Relaxed crystal structures

ThAsSe (P4/nmm), relaxed in r2SCAN:
{"group": "P4/nmm", "origin": 2, "cell": {"a": 4.147, "c": 8.524}, "sites": [["Th", "2c", 0.25, 0.25, 0.2623], ["As", "2a", 0.75, 0.25, 0], ["Se", "2c", 0.25, 0.25, 0.6311]]}

MgPt5As (P4/mmm), relaxed in r2SCAN:
{"group": "P4/mmm", "cell": {"a": 3.946, "c": 7.127}, "sites": [["Mg", "1a", 0, 0, 0], ["Pt", "1c", 0.5, 0.5, 0], ["Pt", "4i", 0, 0.5, 0.2791], ["As", "1d", 0.5, 0.5, 0.5]]}

Ba3Cd2As4 (C2/m), relaxed in r2SCAN:
{"group": "C2/m", "cell": {"a": 17.183, "b": 4.624, "c": 7.352, "beta": 112.33}, "sites": [["Ba", "2a", 0, 0, 0], ["Ba", "4i", 0.1422, 0, 0.5775], ["Cd", "4i", 0.3308, 0, 0.0298], ["As", "4i", 0.207, 0, 0.1892], ["As", "4i", 0.4941, 0, 0.3261]]}

Ho2NiAs2 (P63/mmc), relaxed in r2SCAN:
{"group": "P6_3/mmc", "cell": {"a": 4.061, "c": 14.132}, "sites": [["Ho", "4f", "1/3", "2/3", 0.6175], ["Ni", "2b", 0, 0, 0.25], ["As", "2a", 0, 0, 0], ["As", "2c", "1/3", "2/3", 0.25]]}
